Relaxed structures from a DFT study of Ta on Co's site at the prismatic ⟨a⟩ edge dislocation in Co (P63/mmc)

They can include metastable forms and reference structures, such as a clean host or a free molecule. Learned potentials proposed many of the starting structures, and made any amorphous part.

The defect in the dipole's cell (Co647Ta, net moment 1068.4 μB), relaxed in RPBE with the first 418 atoms held:
648
Lattice="34.2018 0 0 1.196 26.1624 0 0 0 8.156" pbc="T T T"
Co 17.907 1.325 0.001
Co 15.282 1.448 0.001
Co 33.582 1.363 0.001
Co 2.027 1.491 0.001
Co 4.681 1.609 0.001
Co 12.645 1.569 0.001
Co 7.336 1.68 0.001
Co 10.004 1.654 0.001
Co 19.279 3.416 0.001
Co 32.184 3.433 0.001
Co 0.604 3.548 0.001
Co 16.681 3.523 0.001
Co 14.055 3.643 0.001
Co 3.256 3.677 0.001
Co 5.948 3.788 0.001
Co 8.689 3.794 0.001
Co 11.393 3.764 0.001
Co 20.625 5.539 0.001
Co 23.17 5.476 0.001
Co 25.712 5.454 0
Co 28.258 5.478 0
Co 30.814 5.542 0
Co 18.069 5.632 0.001
Co 33.387 5.639 0
Co 15.489 5.74 0.001
Co 1.791 5.756 0
Co 4.462 5.893 0
Co 12.86 5.859 0.001
Co 7.307 5.96 0.001
Co 10.089 5.976 0.001
Co 24.451 7.643 0
Co 26.961 7.641 0
Co 21.945 7.691 0.001
Co 29.471 7.686 0
Co 19.448 7.778 0.001
Co 31.973 7.774 0
Co 16.964 7.889 0.001
Co 34.456 7.896 0.001
Co 14.511 8.026 0.001
Co 2.693 8.055 0.001
Co 12.108 8.194 0.001
Co 5.075 8.252 0.001
Co 7.418 8.374 0.002
Co 9.756 8.363 0.001
Co 25.699 9.824 0
Co 28.177 9.848 0
Co 20.755 9.941 0.001
Co 23.222 9.857 0
Co 30.647 9.928 0
Co 33.101 10.05 0.001
Co 18.301 10.056 0.001
Co 1.332 10.203 0.001
Co 15.864 10.191 0.001
Co 13.442 10.341 0.001
Co 3.75 10.373 0.001
Co 6.172 10.517 0.001
Co 11.025 10.488 0.001
Co 8.597 10.565 0.001
Co 19.579 12.227 0.001
Co 17.148 12.363 0.001
Co 34.24 12.359 0.001
Co 2.466 12.515 0.001
Co 14.72 12.501 0.001
Co 4.905 12.645 0.001
Co 12.286 12.629 0.001
Co 7.365 12.718 0.001
Co 9.833 12.71 0.001
Co 18.404 14.535 0.001
Co 1.202 14.665 0.001
Co 15.973 14.668 0.001
Co 3.648 14.791 0.001
Co 13.531 14.785 0.001
Co 6.114 14.875 0.001
Co 8.594 14.902 0.001
Co 11.071 14.87 0.001
Co 17.246 16.829 0.001
Co 2.369 16.935 0.001
Co 14.794 16.94 0.001
Co 4.845 17.024 0.001
Co 12.322 17.026 0.001
Co 7.337 17.072 0.001
Co 9.833 17.072 0.001
Co 16.109 19.079 0.001
Co 3.535 19.158 0.001
Co 6.054 19.223 0.001
Co 8.577 19.248 0.001
Co 11.097 19.229 0.001
Co 13.61 19.169 0.001
Co 4.732 21.344 0.001
Co 14.95 21.284 0.001
Co 7.291 21.399 0.001
Co 9.845 21.406 0.001
Co 12.396 21.365 0.001
Co 3.377 23.429 0.001
Co 16.319 23.366 0.001
Co 5.975 23.517 0.001
Co 11.141 23.542 0.001
Co 13.726 23.47 0.001
Co 8.561 23.56 0.001
Co 17.711 25.425 0.001
Co 1.986 25.481 0.001
Co 15.089 25.548 0.001
Co 4.62 25.599 0.001
Co 12.473 25.646 0.001
Co 7.243 25.683 0.001
Co 9.857 25.705 0.001
Co 16.566 0.744 2.04
Co 0.731 0.806 2.04
Co 3.376 0.924 2.04
Co 13.939 0.867 2.04
Co 6.025 1.021 2.04
Co 8.662 1.047 2.04
Co 11.309 0.97 2.04
Co 20.552 2.698 2.04
Co 30.901 2.732 2.04
Co 17.96 2.802 2.04
Co 33.513 2.845 2.04
Co 15.352 2.922 2.04
Co 1.942 2.969 2.04
Co 12.724 3.042 2.04
Co 4.597 3.087 2.04
Co 10.064 3.137 2.04
Co 7.308 3.195 2.04
Co 21.884 4.802 2.04
Co 24.435 4.759 2.039
Co 26.988 4.764 2.04
Co 29.547 4.817 2.04
Co 19.329 4.884 2.04
Co 32.116 4.905 2.04
Co 0.498 5.011 2.04
Co 16.766 4.986 2.04
Co 3.113 5.12 2.04
Co 14.178 5.092 2.04
Co 5.794 5.2 2.04
Co 8.76 5.176 2.04
Co 11.54 5.184 2.04
Co 23.183 6.936 2.039
Co 25.704 6.915 2.039
Co 28.227 6.94 2.039
Co 20.671 6.998 2.04
Co 30.746 7.003 2.039
Co 18.172 7.089 2.04
Co 33.251 7.098 2.04
Co 1.523 7.213 2.04
Co 15.695 7.195 2.04
Co 3.937 7.349 2.04
Co 13.263 7.314 2.04
Co 10.896 7.438 2.04
Co 6.281 7.463 2.041
Co 8.582 7.479 2.041
Co 21.96 9.141 2.04
Co 24.448 9.093 2.039
Co 26.944 9.091 2.039
Co 29.437 9.137 2.039
Co 19.489 9.227 2.04
Co 31.914 9.225 2.04
Co 17.037 9.339 2.04
Co 34.367 9.346 2.04
Co 2.593 9.495 2.04
Co 14.605 9.47 2.04
Co 12.192 9.616 2.04
Co 5.001 9.655 2.04
Co 9.791 9.741 2.04
Co 7.399 9.761 2.041
Co 20.752 11.383 2.04
Co 18.31 11.501 2.04
Co 33.081 11.494 2.04
Co 1.31 11.644 2.04
Co 15.879 11.634 2.04
Co 3.734 11.798 2.04
Co 13.454 11.774 2.04
Co 6.161 11.919 2.04
Co 11.028 11.897 2.04
Co 8.596 11.958 2.04
Co 17.136 13.806 2.04
Co 14.705 13.942 2.04
Co 2.472 13.952 2.04
Co 4.911 14.076 2.04
Co 7.362 14.142 2.04
Co 9.819 14.136 2.04
Co 12.267 14.062 2.04
Co 15.982 16.112 2.04
Co 3.635 16.233 2.04
Co 13.528 16.227 2.04
Co 6.105 16.314 2.04
Co 8.584 16.34 2.04
Co 11.061 16.309 2.04
Co 14.834 18.39 2.04
Co 4.811 18.475 2.04
Co 7.321 18.523 2.04
Co 9.83 18.522 2.04
Co 12.336 18.475 2.04
Co 16.21 20.536 2.04
Co 3.465 20.619 2.04
Co 13.654 20.628 2.04
Co 6.022 20.685 2.04
Co 8.568 20.71 2.04
Co 11.11 20.689 2.04
Co 4.695 22.818 2.04
Co 12.416 22.836 2.04
Co 14.999 22.752 2.04
Co 7.276 22.873 2.04
Co 9.846 22.879 2.04
Co 16.37 24.843 2.04
Co 3.33 24.912 2.04
Co 5.953 25.005 2.04
Co 8.555 25.049 2.04
Co 11.148 25.03 2.04
Co 13.756 24.95 2.04
Co 17.907 1.325 4.079
Co 15.282 1.448 4.079
Co 33.582 1.363 4.079
Co 2.027 1.491 4.079
Co 4.681 1.609 4.079
Co 12.645 1.569 4.079
Co 7.336 1.68 4.079
Co 10.004 1.654 4.079
Co 19.279 3.416 4.079
Co 32.184 3.433 4.079
Co 0.604 3.548 4.078
Co 16.681 3.523 4.079
Co 14.055 3.643 4.079
Co 3.256 3.677 4.079
Co 5.948 3.788 4.079
Co 8.689 3.794 4.079
Co 11.393 3.764 4.079
Co 20.625 5.539 4.079
Co 23.17 5.476 4.079
Co 25.712 5.454 4.078
Co 28.258 5.478 4.078
Co 30.814 5.542 4.078
Co 18.069 5.632 4.079
Co 33.387 5.639 4.078
Co 15.489 5.74 4.079
Co 1.791 5.756 4.078
Co 4.462 5.893 4.078
Co 12.86 5.859 4.079
Co 7.307 5.96 4.079
Co 10.089 5.976 4.079
Co 24.451 7.643 4.078
Co 26.961 7.641 4.078
Co 21.945 7.691 4.079
Co 29.471 7.686 4.078
Co 19.448 7.778 4.079
Co 31.973 7.774 4.078
Co 16.964 7.889 4.079
Co 34.456 7.897 4.079
Co 14.511 8.026 4.079
Co 2.693 8.055 4.079
Co 12.108 8.194 4.079
Co 5.075 8.252 4.079
Co 7.418 8.374 4.08
Co 9.756 8.363 4.079
Co 25.699 9.824 4.078
Co 28.177 9.848 4.078
Co 20.755 9.941 4.079
Co 23.222 9.857 4.078
Co 30.647 9.928 4.078
Co 33.101 10.05 4.079
Co 18.301 10.056 4.079
Co 1.332 10.203 4.079
Co 15.864 10.191 4.079
Co 13.442 10.341 4.079
Co 3.75 10.373 4.079
Co 6.172 10.517 4.079
Co 11.025 10.488 4.079
Co 8.597 10.565 4.079
Co 19.579 12.227 4.079
Co 17.148 12.363 4.079
Co 34.24 12.359 4.079
Co 2.466 12.515 4.079
Co 14.72 12.501 4.079
Co 4.905 12.645 4.079
Co 12.286 12.629 4.079
Co 7.365 12.718 4.079
Co 9.833 12.71 4.079
Co 18.404 14.535 4.079
Co 1.202 14.665 4.079
Co 15.973 14.668 4.079
Co 3.648 14.791 4.079
Co 13.531 14.785 4.079
Co 6.114 14.875 4.079
Co 8.594 14.902 4.079
Co 11.071 14.87 4.079
Co 17.246 16.829 4.079
Co 2.369 16.935 4.079
Co 14.794 16.94 4.079
Co 4.845 17.024 4.079
Co 12.322 17.026 4.079
Co 7.337 17.072 4.079
Co 9.833 17.072 4.079
Co 16.109 19.079 4.079
Co 3.535 19.158 4.079
Co 6.054 19.223 4.079
Co 8.577 19.248 4.079
Co 11.097 19.229 4.079
Co 13.61 19.169 4.079
Co 4.732 21.344 4.079
Co 14.95 21.284 4.079
Co 7.291 21.399 4.079
Co 9.845 21.406 4.079
Co 12.396 21.365 4.079
Co 3.377 23.429 4.079
Co 16.319 23.366 4.079
Co 5.975 23.517 4.079
Co 11.141 23.542 4.079
Co 13.726 23.47 4.079
Co 8.561 23.56 4.079
Co 17.711 25.425 4.079
Co 1.986 25.481 4.079
Co 15.089 25.548 4.079
Co 4.62 25.599 4.079
Co 12.473 25.646 4.079
Co 7.243 25.683 4.079
Co 9.857 25.705 4.079
Co 16.566 0.744 6.118
Co 0.731 0.806 6.118
Co 3.376 0.924 6.118
Co 13.939 0.867 6.118
Co 6.025 1.021 6.118
Co 8.662 1.047 6.118
Co 11.309 0.97 6.118
Co 20.552 2.698 6.118
Co 30.901 2.732 6.118
Co 17.96 2.802 6.118
Co 33.513 2.845 6.118
Co 15.352 2.922 6.118
Co 1.942 2.969 6.118
Co 12.724 3.042 6.118
Co 4.597 3.087 6.118
Co 10.064 3.137 6.118
Co 7.308 3.195 6.118
Co 21.884 4.802 6.118
Co 24.435 4.759 6.117
Co 26.988 4.764 6.118
Co 29.547 4.817 6.118
Co 19.329 4.884 6.118
Co 32.116 4.905 6.118
Co 0.498 5.011 6.118
Co 16.766 4.986 6.118
Co 3.113 5.12 6.118
Co 14.178 5.092 6.118
Co 5.794 5.2 6.118
Co 8.76 5.176 6.118
Co 11.54 5.184 6.118
Co 23.183 6.936 6.117
Co 25.704 6.915 6.117
Co 28.227 6.94 6.117
Co 20.671 6.998 6.118
Co 30.746 7.003 6.117
Co 18.172 7.089 6.118
Co 33.251 7.098 6.118
Co 1.523 7.213 6.118
Co 15.695 7.195 6.118
Co 3.937 7.349 6.118
Co 13.263 7.314 6.118
Co 10.896 7.438 6.118
Co 6.281 7.463 6.119
Co 8.582 7.479 6.119
Co 21.96 9.141 6.118
Co 24.448 9.093 6.117
Co 26.944 9.091 6.117
Co 29.437 9.137 6.117
Co 19.489 9.227 6.118
Co 31.914 9.225 6.118
Co 17.037 9.339 6.118
Co 34.367 9.346 6.118
Co 2.593 9.495 6.118
Co 14.605 9.47 6.118
Co 12.192 9.616 6.118
Co 5.001 9.655 6.118
Co 9.791 9.741 6.118
Co 7.399 9.761 6.119
Co 20.752 11.383 6.118
Co 18.31 11.501 6.118
Co 33.081 11.494 6.118
Co 1.31 11.644 6.118
Co 15.879 11.634 6.118
Co 3.734 11.798 6.118
Co 13.454 11.774 6.118
Co 6.161 11.919 6.118
Co 11.028 11.897 6.118
Co 8.596 11.958 6.118
Co 17.136 13.806 6.118
Co 14.705 13.942 6.118
Co 2.472 13.952 6.118
Co 4.911 14.076 6.118
Co 7.362 14.142 6.118
Co 9.819 14.136 6.118
Co 12.267 14.062 6.118
Co 15.982 16.112 6.118
Co 3.635 16.233 6.118
Co 13.528 16.227 6.118
Co 6.105 16.314 6.118
Co 8.584 16.34 6.118
Co 11.061 16.309 6.118
Co 14.834 18.39 6.118
Co 4.811 18.475 6.118
Co 7.321 18.523 6.118
Co 9.83 18.522 6.118
Co 12.336 18.475 6.118
Co 16.21 20.536 6.118
Co 3.465 20.619 6.118
Co 13.654 20.628 6.118
Co 6.022 20.685 6.118
Co 8.568 20.71 6.118
Co 11.11 20.689 6.118
Co 4.695 22.818 6.118
Co 12.416 22.836 6.118
Co 14.999 22.752 6.118
Co 7.276 22.873 6.118
Co 9.846 22.879 6.118
Co 16.37 24.843 6.118
Co 3.33 24.912 6.118
Co 5.953 25.005 6.118
Co 8.555 25.049 6.118
Co 11.148 25.03 6.118
Co 13.756 24.95 6.118
Co 23.139 1.121 0.001
Co 25.721 1.09 0.001
Co 28.307 1.133 0.001
Co 20.517 1.226 0
Co 30.945 1.25 0
Co 21.869 3.327 0.001
Co 24.437 3.279 0
Co 26.999 3.283 0
Co 29.575 3.336 0.001
Co 24.463 12.032 0
Co 26.92 12.022 0
Co 22.016 12.11 0.001
Co 29.372 12.083 0
Co 31.811 12.204 0.001
Co 25.689 14.21 0
Co 23.257 14.28 0.002
Co 20.831 14.399 0.001
Co 30.552 14.359 0.002
Co 32.975 14.511 0.001
Co 24.5 16.442 0.007
Co 29.292 16.503 0.007
Co 22.096 16.562 0
Co 19.681 16.699 0.001
Co 31.699 16.659 -0.001
Co 34.123 16.81 0.001
Co 23.404 18.733 0.003
Co 30.374 18.8 0.003
Co 21.024 18.856 0.002
Co 32.778 18.945 0.002
Co 18.584 18.969 0.001
Co 1.041 19.062 0.001
Co 22.641 20.989 0
Co 31.22 21.041 0.001
Co 20.059 21.078 0.001
Co 17.501 21.183 0.001
Co 33.804 21.152 0.001
Co 2.17 21.259 0.001
Co 26.931 22.788 0.016
Co 21.507 23.148 0
Co 32.36 23.203 0
Co 18.907 23.255 0.001
Co 34.975 23.321 0.001
Co 25.62 25.068 0.002
Co 28.222 25.077 0.002
Co 20.32 25.316 0
Co 33.554 25.363 0
Co 24.424 0.437 2.04
Co 27.022 0.45 2.04
Co 21.796 0.531 2.04
Co 19.182 0.63 2.04
Co 29.659 0.566 2.04
Co 32.293 0.684 2.04
Co 23.143 2.616 2.04
Co 25.717 2.591 2.04
Co 28.296 2.633 2.04
Co 23.211 11.299 2.039
Co 25.687 11.264 2.039
Co 28.168 11.287 2.039
Co 30.635 11.367 2.039
Co 26.918 13.446 2.039
Co 22.001 13.546 2.04
Co 24.45 13.46 2.039
Co 29.38 13.512 2.039
Co 31.82 13.643 2.04
Co 19.566 13.67 2.04
Co 34.247 13.798 2.04
Co 25.691 15.601 2.039
Co 28.124 15.634 2.039
Co 23.266 15.7 2.039
Co 20.848 15.836 2.04
Co 30.543 15.787 2.039
Co 18.422 15.978 2.04
Co 32.959 15.952 2.04
Co 1.187 16.106 2.04
Co 24.567 17.843 2.039
Co 26.895 17.76 2.039
Co 29.22 17.923 2.039
Co 22.192 17.992 2.04
Co 19.777 18.144 2.04
Co 31.609 18.099 2.04
Co 17.316 18.275 2.04
Co 34.042 18.258 2.04
Co 2.315 18.383 2.04
Co 23.983 20.188 2.04
Co 21.354 20.309 2.04
Ta 26.936 20.275 2.039
Co 29.915 20.259 2.04
Co 18.761 20.421 2.04
Co 32.523 20.398 2.04
Co 35.11 20.518 2.04
Co 22.811 22.427 2.04
Co 25.45 22.391 2.04
Co 28.414 22.404 2.04
Co 20.19 22.528 2.04
Co 31.062 22.495 2.04
Co 17.587 22.646 2.04
Co 33.69 22.612 2.04
Co 2.098 22.728 2.04
Co 26.924 24.432 2.04
Co 24.228 24.537 2.04
Co 21.602 24.614 2.04
Co 29.621 24.568 2.04
Co 18.985 24.726 2.04
Co 32.265 24.678 2.04
Co 34.901 24.8 2.04
Co 23.139 1.121 4.079
Co 25.721 1.09 4.079
Co 28.307 1.133 4.079
Co 20.517 1.226 4.08
Co 30.945 1.25 4.08
Co 21.869 3.327 4.079
Co 24.437 3.279 4.079
Co 26.999 3.283 4.079
Co 29.575 3.336 4.079
Co 24.463 12.032 4.079
Co 26.919 12.022 4.078
Co 22.016 12.11 4.078
Co 29.372 12.083 4.078
Co 31.811 12.204 4.078
Co 25.689 14.21 4.079
Co 28.124 14.24 4.079
Co 23.257 14.28 4.077
Co 20.831 14.399 4.079
Co 30.551 14.359 4.077
Co 32.975 14.511 4.079
Co 24.5 16.442 4.072
Co 26.894 16.4 4.081
Co 29.292 16.503 4.07
Co 22.096 16.562 4.08
Co 19.681 16.699 4.079
Co 31.699 16.659 4.08
Co 34.123 16.81 4.079
Co 23.404 18.733 4.077
Co 25.734 18.679 4.108
Co 28.031 18.693 4.117
Co 30.374 18.8 4.076
Co 21.024 18.856 4.078
Co 32.779 18.945 4.078
Co 18.584 18.969 4.079
Co 1.041 19.062 4.079
Co 25.23 20.935 4.09
Co 28.634 20.929 4.091
Co 22.641 20.989 4.079
Co 31.22 21.041 4.079
Co 20.059 21.078 4.079
Co 17.501 21.183 4.079
Co 33.804 21.152 4.079
Co 2.17 21.259 4.079
Co 26.931 22.788 4.064
Co 21.506 23.148 4.08
Co 24.132 23.059 4.082
Co 29.719 23.08 4.082
Co 32.36 23.203 4.08
Co 18.907 23.255 4.079
Co 34.975 23.321 4.079
Co 25.62 25.068 4.078
Co 28.222 25.077 4.078
Co 22.941 25.213 4.081
Co 30.909 25.239 4.08
Co 20.32 25.316 4.08
Co 33.554 25.363 4.08
Co 24.425 0.429 6.118
Co 27.022 0.442 6.118
Co 21.801 0.524 6.118
Co 19.184 0.628 6.118
Co 29.654 0.559 6.118
Co 32.292 0.683 6.118
Co 23.143 2.613 6.118
Co 25.717 2.588 6.118
Co 28.296 2.63 6.118
Co 23.212 11.299 6.117
Co 25.687 11.264 6.117
Co 28.167 11.287 6.117
Co 30.634 11.367 6.117
Co 26.918 13.446 6.117
Co 22.001 13.544 6.118
Co 24.451 13.461 6.117
Co 29.379 13.513 6.117
Co 31.82 13.64 6.117
Co 19.566 13.67 6.118
Co 34.247 13.797 6.118
Co 25.694 15.609 6.117
Co 28.12 15.645 6.117
Co 23.266 15.691 6.117
Co 20.847 15.835 6.118
Co 30.543 15.779 6.117
Co 18.422 15.978 6.118
Co 32.96 15.951 6.118
Co 1.187 16.106 6.118
Co 24.542 17.808 6.117
Co 26.889 17.804 6.117
Co 29.245 17.884 6.117
Co 22.184 17.992 6.118
Co 19.774 18.144 6.118
Co 31.616 18.099 6.118
Co 17.316 18.275 6.118
Co 34.044 18.258 6.118
Co 2.316 18.383 6.118
Co 24.012 20.161 6.117
Co 29.893 20.233 6.118
Co 21.358 20.308 6.118
Co 26.938 20.275 6.115
Co 18.763 20.421 6.118
Co 32.52 20.397 6.118
Co 35.109 20.518 6.118
Co 25.504 22.342 6.118
Co 22.825 22.411 6.118
Co 28.365 22.357 6.118
Co 20.192 22.527 6.118
Co 31.05 22.48 6.118
Co 17.588 22.646 6.118
Co 33.688 22.612 6.118
Co 2.098 22.729 6.118
Co 26.925 24.416 6.118
Co 24.248 24.514 6.118
Co 29.603 24.546 6.118
Co 21.609 24.609 6.118
Co 18.986 24.725 6.118
Co 32.259 24.673 6.118
Co 34.9 24.8 6.118
Co 25.734 18.68 8.126
Co 28.03 18.693 8.116
Co 25.23 20.935 8.144
Co 28.635 20.929 8.143
Co 28.124 14.24 8.155
Co 26.895 16.4 8.153
Co 24.132 23.059 8.153
Co 29.719 23.08 8.153
Co 22.941 25.213 8.155
Co 30.909 25.239 8.155
